Relaxed structures from a DFT study of these cases:
- the reaction Mg* + Hdmae(g) → Mg(dmae)* + H* (on O) (dmae = 2-dimethylaminoethoxide) at a top Mg atom (originally bonded to 5 O) on bare MgO(100)
- a top Mg atom (originally bonded to 5 O) carrying 1 dmae (the surface has 1 H on its O atoms; dmae = 2-dimethylaminoethoxide) on bare MgO(100)

They can include metastable forms and reference structures, such as a clean host or a free molecule. Learned potentials proposed many of the starting structures, and made any amorphous part.

A slab (C4H11Mg48NO49), relaxed in r2SCAN+rVV10 with the first 32 atoms held:
113
Lattice="11.8655 0 0 0 11.8655 0 0 0 25" pbc="T T F"
O 1.464 1.476 6
O 4.431 1.476 6
O 7.397 1.476 6
O 10.364 1.476 6
Mg 2.948 2.96 6.04
Mg 5.915 2.96 6.04
Mg 8.881 2.96 6.04
Mg 11.847 2.96 6.04
O 1.464 4.442 6
O 4.431 4.442 6
O 7.397 4.442 6
O 10.364 4.442 6
Mg 2.948 5.926 6.04
Mg 5.915 5.926 6.04
Mg 8.881 5.926 6.04
Mg 11.847 5.926 6.04
O 1.464 7.408 6
O 4.431 7.408 6
O 7.397 7.408 6
O 10.364 7.408 6
Mg 2.948 8.892 6.04
Mg 5.915 8.892 6.04
Mg 8.881 8.892 6.04
Mg 11.847 8.892 6.04
O 1.464 10.375 6
O 4.431 10.375 6
O 7.397 10.375 6
O 10.364 10.375 6
Mg 2.948 11.859 6.04
Mg 5.915 11.859 6.04
Mg 8.881 11.859 6.04
Mg 11.847 11.859 6.04
O 8.877 0.006 8.132
Mg 1.468 1.475 8.112
Mg 7.377 1.474 8.118
Mg 10.364 1.476 8.122
O 2.944 2.96 8.113
O 8.879 2.953 8.133
O 11.845 2.961 8.119
Mg 1.467 4.444 8.114
Mg 4.437 4.433 8.123
Mg 7.39 4.436 8.131
Mg 10.37 4.45 8.11
O 2.944 5.927 8.113
O 5.914 5.927 8.113
O 8.886 5.926 8.114
O 11.848 5.926 8.117
Mg 1.465 7.41 8.113
Mg 4.427 7.41 8.112
Mg 7.398 7.412 8.108
Mg 10.366 7.411 8.113
O 2.943 8.889 8.116
O 5.909 8.887 8.113
O 8.887 8.889 8.109
O 11.848 8.891 8.117
Mg 1.466 10.373 8.117
Mg 4.432 10.378 8.124
Mg 7.387 10.382 8.129
Mg 10.366 10.37 8.112
O 2.944 11.855 8.12
O 11.844 11.858 8.118
Mg 4.45 1.475 8.153
O 5.927 2.954 8.152
O 5.918 11.864 8.154
O 1.459 1.476 10.236
O 4.408 1.482 10.235
O 10.371 1.477 10.247
Mg 2.941 2.957 10.18
Mg 8.942 3.021 10.192
Mg 11.862 2.958 10.197
O 1.464 4.442 10.238
O 4.409 4.462 10.222
O 7.418 4.474 10.229
O 10.38 4.456 10.242
Mg 2.946 5.928 10.186
Mg 5.913 5.94 10.175
Mg 8.882 5.946 10.185
Mg 11.852 5.93 10.196
O 1.463 7.407 10.238
O 4.431 7.403 10.234
O 7.397 7.409 10.232
O 10.364 7.411 10.236
Mg 2.942 8.884 10.197
Mg 5.918 8.879 10.191
Mg 8.875 8.887 10.187
Mg 11.847 8.891 10.196
O 4.394 10.337 10.238
O 1.457 10.375 10.238
O 7.415 10.353 10.184
O 10.375 10.367 10.234
Mg 8.923 11.8 10.201
Mg 2.932 11.858 10.194
Mg 11.855 11.858 10.197
O 7.495 1.551 10.315
Mg 5.875 3.025 10.367
Mg 5.819 11.75 10.376
H 7.177 1.216 11.274
O 6.516 0.364 12.191
H 6.081 5.28 12.668
N 6.094 3.181 12.76
H 8.006 4.015 12.766
H 4.476 4.525 12.76
H 4.357 2.043 12.856
H 7.977 2.247 12.974
C 5.501 4.471 13.122
C 7.482 3.182 13.237
C 5.999 0.752 13.411
C 5.302 2.11 13.404
H 5.254 0.026 13.78
H 6.79 0.773 14.18
H 5.516 4.621 14.212
H 7.535 3.305 14.329
H 5.077 2.385 14.449

A slab (C4H11Mg48NO49), relaxed in r2SCAN+rVV10 with the first 32 atoms held:
113
Lattice="11.8655 0 0 0 11.8655 0 0 0 25" pbc="T T F"
O 1.464 1.476 6
O 4.431 1.476 6
O 7.397 1.476 6
O 10.364 1.476 6
Mg 2.948 2.96 6.04
Mg 5.915 2.96 6.04
Mg 8.881 2.96 6.04
Mg 11.847 2.96 6.04
O 1.464 4.442 6
O 4.431 4.442 6
O 7.397 4.442 6
O 10.364 4.442 6
Mg 2.948 5.926 6.04
Mg 5.915 5.926 6.04
Mg 8.881 5.926 6.04
Mg 11.847 5.926 6.04
O 1.464 7.408 6
O 4.431 7.408 6
O 7.397 7.408 6
O 10.364 7.408 6
Mg 2.948 8.892 6.04
Mg 5.915 8.892 6.04
Mg 8.881 8.892 6.04
Mg 11.847 8.892 6.04
O 1.464 10.375 6
O 4.431 10.375 6
O 7.397 10.375 6
O 10.364 10.375 6
Mg 2.948 11.859 6.04
Mg 5.915 11.859 6.04
Mg 8.881 11.859 6.04
Mg 11.847 11.859 6.04
Mg 1.474 1.482 8.123
Mg 7.394 1.477 8.124
Mg 10.363 1.472 8.112
O 8.885 2.953 8.113
O 11.845 2.959 8.113
Mg 1.471 4.435 8.131
Mg 4.433 4.422 8.118
Mg 7.39 4.432 8.129
Mg 10.361 4.443 8.108
O 2.954 5.924 8.133
O 5.901 5.922 8.133
O 8.884 5.932 8.109
O 11.846 5.931 8.114
Mg 1.457 7.415 8.11
Mg 4.432 7.409 8.122
Mg 7.402 7.411 8.112
Mg 10.362 7.411 8.113
O 2.946 8.89 8.119
O 5.914 8.889 8.118
O 8.881 8.893 8.117
O 11.846 8.893 8.117
Mg 1.463 10.378 8.114
Mg 4.433 10.379 8.112
Mg 7.399 10.376 8.117
Mg 10.363 10.375 8.113
O 2.947 11.854 8.114
O 5.917 11.855 8.12
O 8.884 11.853 8.116
O 11.846 11.855 8.113
Mg 4.432 1.495 8.153
O 2.953 2.972 8.152
O 5.908 2.963 8.154
O 7.436 1.44 10.238
O 1.445 1.454 10.221
O 4.426 1.454 10.236
O 10.37 1.476 10.234
Mg 8.894 2.964 10.191
Mg 11.833 2.958 10.174
O 10.364 4.442 10.232
O 1.433 4.463 10.229
O 7.42 4.46 10.184
Mg 8.885 5.92 10.187
Mg 11.827 5.927 10.185
Mg 2.886 5.987 10.192
Mg 5.972 5.968 10.201
O 1.451 7.425 10.241
O 4.43 7.415 10.247
O 7.406 7.42 10.234
O 10.362 7.409 10.235
Mg 2.949 8.907 10.197
Mg 5.914 8.899 10.196
Mg 8.881 8.892 10.196
Mg 11.843 8.896 10.197
O 1.465 10.375 10.239
O 4.431 10.37 10.236
O 7.398 10.367 10.238
O 10.365 10.373 10.238
Mg 5.914 11.842 10.194
Mg 2.951 11.852 10.179
Mg 8.888 11.852 10.197
Mg 11.844 11.856 10.186
O 4.356 4.54 10.315
Mg 2.882 2.919 10.368
Mg 6.023 2.865 10.376
H 4.692 4.224 11.275
O 5.545 3.569 12.191
H 0.628 3.096 12.672
H 1.4 1.5 12.767
N 2.727 3.132 12.762
H 1.875 5.035 12.767
H 3.88 1.405 12.862
H 3.643 5.024 12.971
C 1.444 2.526 13.126
C 2.714 4.52 13.238
C 3.805 2.35 13.408
C 5.158 3.058 13.414
H 5.888 2.321 13.789
H 1.294 2.542 14.216
H 5.129 3.854 14.178
H 2.593 4.573 14.33
H 3.532 2.125 14.453

A slab (C4H11Mg48NO49), relaxed in r2SCAN+rVV10 with the first 32 atoms held:
113
Lattice="11.8655 0 0 0 11.8655 0 0 0 25" pbc="T T F"
O 1.464 1.476 6
O 4.431 1.476 6
O 7.397 1.476 6
O 10.364 1.476 6
Mg 2.948 2.96 6.04
Mg 5.915 2.96 6.04
Mg 8.881 2.96 6.04
Mg 11.847 2.96 6.04
O 1.464 4.442 6
O 4.431 4.442 6
O 7.397 4.442 6
O 10.364 4.442 6
Mg 2.948 5.926 6.04
Mg 5.915 5.926 6.04
Mg 8.881 5.926 6.04
Mg 11.847 5.926 6.04
O 1.464 7.408 6
O 4.431 7.408 6
O 7.397 7.408 6
O 10.364 7.408 6
Mg 2.948 8.892 6.04
Mg 5.915 8.892 6.04
Mg 8.881 8.892 6.04
Mg 11.847 8.892 6.04
O 1.464 10.375 6
O 4.431 10.375 6
O 7.397 10.375 6
O 10.364 10.375 6
Mg 2.948 11.859 6.04
Mg 5.915 11.859 6.04
Mg 8.881 11.859 6.04
Mg 11.847 11.859 6.04
Mg 1.46 1.483 8.108
Mg 4.453 1.483 8.138
Mg 7.388 1.485 8.133
Mg 10.361 1.478 8.115
O 2.936 2.964 8.106
O 5.918 2.963 8.126
O 8.888 2.965 8.114
O 11.845 2.961 8.116
Mg 1.463 4.443 8.113
Mg 4.443 4.427 8.127
Mg 7.388 4.427 8.133
Mg 10.36 4.442 8.114
O 2.945 5.932 8.119
O 5.914 5.93 8.121
O 8.881 5.924 8.119
O 11.846 5.926 8.118
Mg 1.458 7.402 8.114
Mg 4.431 7.405 8.125
Mg 7.403 7.402 8.114
Mg 10.361 7.406 8.117
O 2.959 8.903 8.142
O 5.897 8.899 8.139
O 8.883 8.885 8.113
O 11.851 8.89 8.12
Mg 1.463 10.375 8.122
Mg 4.443 10.389 8.092
Mg 7.393 10.386 8.132
Mg 10.361 10.375 8.112
O 2.951 11.84 8.129
O 5.905 11.844 8.15
O 8.888 11.857 8.111
O 11.851 11.857 8.117
Mg 2.897 0.057 10.185
O 1.448 1.486 10.233
O 4.388 1.482 10.178
O 7.453 1.492 10.208
O 10.374 1.474 10.236
Mg 2.947 2.968 10.171
Mg 8.886 2.96 10.189
Mg 11.843 2.961 10.195
O 1.46 4.443 10.235
O 10.366 4.443 10.24
O 4.415 4.452 10.235
Mg 2.946 5.911 10.193
Mg 5.912 5.91 10.192
Mg 8.881 5.921 10.198
Mg 11.841 5.92 10.198
O 1.451 7.398 10.241
O 4.43 7.407 10.248
O 7.405 7.396 10.238
O 10.363 7.409 10.238
Mg 2.89 8.832 10.209
Mg 5.972 8.845 10.209
Mg 8.886 8.893 10.192
Mg 11.832 8.893 10.198
O 1.464 10.377 10.246
O 7.411 10.353 10.202
O 10.369 10.373 10.233
Mg 8.894 11.854 10.185
Mg 11.836 11.861 10.196
O 7.406 4.453 10.254
Mg 6.018 0.097 10.36
Mg 5.908 2.947 10.375
O 4.357 10.295 10.378
H 4.633 10.668 11.311
O 5.469 11.522 12.207
H 3.962 1.962 12.719
N 5.907 2.72 12.743
H 4.605 4.369 12.832
H 6.332 4.774 12.767
H 7.529 1.39 12.867
H 7.953 3.114 12.87
C 7.24 2.371 13.238
C 5.596 4.084 13.187
C 4.873 1.812 13.307
C 5.199 0.314 13.388
H 4.322 11.745 13.903
H 6.033 0.192 14.101
H 4.66 2.126 14.344
H 7.28 2.376 14.338
H 5.626 4.163 14.284

A slab (C4H11Mg48NO49), relaxed in r2SCAN+rVV10 with the first 32 atoms held:
113
Lattice="11.8655 0 0 0 11.8655 0 0 0 25" pbc="T T F"
O 1.464 1.476 6
O 4.431 1.476 6
O 7.397 1.476 6
O 10.364 1.476 6
Mg 2.948 2.96 6.04
Mg 5.915 2.96 6.04
Mg 8.881 2.96 6.04
Mg 11.847 2.96 6.04
O 1.464 4.442 6
O 4.431 4.442 6
O 7.397 4.442 6
O 10.364 4.442 6
Mg 2.948 5.926 6.04
Mg 5.915 5.926 6.04
Mg 8.881 5.926 6.04
Mg 11.847 5.926 6.04
O 1.464 7.408 6
O 4.431 7.408 6
O 7.397 7.408 6
O 10.364 7.408 6
Mg 2.948 8.892 6.04
Mg 5.915 8.892 6.04
Mg 8.881 8.892 6.04
Mg 11.847 8.892 6.04
O 1.464 10.375 6
O 4.431 10.375 6
O 7.397 10.375 6
O 10.364 10.375 6
Mg 2.948 11.859 6.04
Mg 5.915 11.859 6.04
Mg 8.881 11.859 6.04
Mg 11.847 11.859 6.04
O 8.869 0.004 8.142
Mg 1.48 1.488 8.126
Mg 4.424 1.498 8.138
Mg 7.383 1.488 8.092
Mg 10.368 1.476 8.125
O 5.928 2.95 8.15
O 8.874 2.942 8.139
O 2.944 2.963 8.126
O 11.842 2.959 8.121
Mg 1.48 4.432 8.134
Mg 4.422 4.433 8.133
Mg 7.386 4.438 8.132
Mg 10.371 4.448 8.114
O 2.942 5.933 8.114
O 5.915 5.933 8.111
O 8.887 5.928 8.113
O 11.848 5.926 8.119
Mg 1.465 7.405 8.114
Mg 4.429 7.405 8.115
Mg 7.398 7.406 8.112
Mg 10.367 7.406 8.117
O 2.946 8.89 8.115
O 5.916 8.896 8.117
O 8.883 8.896 8.12
O 11.846 8.89 8.117
Mg 1.464 10.373 8.113
Mg 4.424 10.37 8.108
Mg 7.398 10.373 8.122
Mg 10.37 10.369 8.114
O 2.943 11.847 8.106
O 5.933 11.862 8.129
O 11.841 11.855 8.118
O 4.425 1.432 10.178
O 1.455 1.46 10.235
O 10.365 1.475 10.248
Mg 8.928 3.017 10.209
Mg 11.863 2.957 10.192
O 10.377 4.45 10.238
O 4.416 4.499 10.208
O 7.419 4.456 10.202
Mg 2.947 5.931 10.188
Mg 5.918 5.94 10.185
Mg 8.879 5.931 10.192
Mg 11.851 5.926 10.198
O 1.464 7.411 10.24
O 4.433 7.419 10.236
O 7.399 7.414 10.233
O 10.364 7.408 10.238
Mg 2.946 8.888 10.195
Mg 5.912 8.881 10.196
Mg 8.88 8.876 10.198
Mg 11.853 8.886 10.197
O 1.464 10.37 10.235
O 4.421 10.358 10.233
O 7.396 10.374 10.246
O 10.375 10.362 10.241
Mg 5.85 11.808 10.185
Mg 8.94 11.8 10.209
Mg 2.939 11.857 10.171
Mg 11.862 11.857 10.193
O 1.454 4.451 10.254
O 7.477 1.403 10.378
Mg 2.961 2.953 10.377
Mg 5.811 3.063 10.359
H 7.104 1.679 11.311
O 6.25 2.514 12.207
H 3.944 1.006 12.714
N 3.188 2.951 12.742
H 1.537 1.652 12.831
H 1.134 3.38 12.767
H 4.522 4.57 12.868
H 2.798 4.998 12.872
C 1.823 2.642 13.187
C 3.54 4.284 13.239
C 4.094 1.915 13.305
C 5.592 2.239 13.386
H 6.026 1.359 13.898
H 5.715 3.07 14.103
H 3.779 1.7 14.341
H 1.744 2.671 14.284
H 3.535 4.322 14.338
